Relaxed crystal structures

Zn6GeO8 (P-42m), relaxed in r2SCAN:
{"group": "P-42m", "cell": {"a": 4.6, "c": 8.71}, "sites": [["Ge", "1a", 0, 0, 0], ["Zn", "4m", 0, 0.5, 0.2426], ["Zn", "1c", 0, 0, 0.5], ["Zn", "1b", 0.5, 0.5, 0.5], ["O", "4n", 0.2191, 0.2191, 0.1186], ["O", "4n", 0.252, 0.252, 0.6286]]}

Be6RuO8 (P-42m), relaxed in r2SCAN:
{"group": "P-42m", "cell": {"a": 3.822, "c": 8.389}, "sites": [["Ru", "1a", 0, 0, 0], ["Be", "4m", 0, 0.5, 0.2747], ["Be", "1c", 0, 0, 0.5], ["Be", "1b", 0.5, 0.5, 0.5], ["O", "4n", 0.2408, 0.2408, 0.1657], ["O", "4n", 0.2522, 0.2522, 0.6124]]}

Be6GeO8 (I-42m), relaxed in r2SCAN:
{"group": "I-42m", "cell": {"a": 3.843, "c": 15.844}, "sites": [["Ge", "2a", 0, 0, 0], ["Be", "8h", 0, 0.5, 0.1313], ["Be", "4e", 0, 0, 0.2496], ["O", "8i", 0.2445, 0.2445, 0.0728], ["O", "8i", 0.2527, 0.2527, 0.8093]]}

Pd6ZrO8 (Fm-3m), relaxed in r2SCAN:
{"group": "Fm-3m", "cell": {"a": 9.517}, "sites": [["Pd", "24d", 0, 0.25, 0.25], ["Zr", "4a", 0, 0, 0], ["O", "32f", 0.1354, 0.1354, 0.1354]]}

CePd6O8 (Fm-3m), relaxed in r2SCAN:
{"group": "Fm-3m", "cell": {"a": 9.643}, "sites": [["Pd", "24d", 0, 0.25, 0.25], ["Ce", "4a", 0, 0, 0], ["O", "32f", 0.1412, 0.1412, 0.1412]]}

Pd6ThO8 (Fm-3m), relaxed in r2SCAN:
{"group": "Fm-3m", "cell": {"a": 9.711}, "sites": [["Pd", "24d", 0, 0.25, 0.25], ["Th", "4a", 0, 0, 0], ["O", "32f", 0.1422, 0.1422, 0.1422]]}

Ni6ZrO8 (Fm-3m), relaxed in r2SCAN:
{"group": "Fm-3m", "cell": {"a": 8.901}, "sites": [["Ni", "24d", 0, 0.25, 0.25], ["Zr", "4a", 0, 0, 0], ["O", "32f", 0.1418, 0.1418, 0.1418]]}

CePd6O8 (Pm-3), relaxed in r2SCAN:
{"group": "Pm-3", "cell": {"a": 5.747}, "sites": [["Ce", "1a", 0, 0, 0], ["Pd", "6f", 0.2555, 0, 0.5], ["O", "8i", 0.2399, 0.2399, 0.2399]]}

CePd6O8 (Immm), relaxed in r2SCAN:
{"group": "Immm", "cell": {"a": 5.986, "b": 5.932, "c": 10.82}, "sites": [["Ce", "2a", 0, 0, 0], ["Pd", "4h", 0, 0.2544, 0.5], ["Pd", "8m", 0.26, 0, 0.2554], ["O", "16o", 0.2451, 0.2385, 0.1228]]}

CePd6O8 (Cmmm), relaxed in r2SCAN:
{"group": "Cmmm", "cell": {"a": 5.826, "b": 6.031, "c": 10.927}, "sites": [["Ce", "2a", 0, 0, 0], ["Pd", "8n", 0, 0.2596, 0.2485], ["Pd", "4h", 0.2481, 0, 0.5], ["O", "8m", 0.25, 0.25, 0.1205], ["O", "8m", 0.25, 0.25, 0.3761]]}
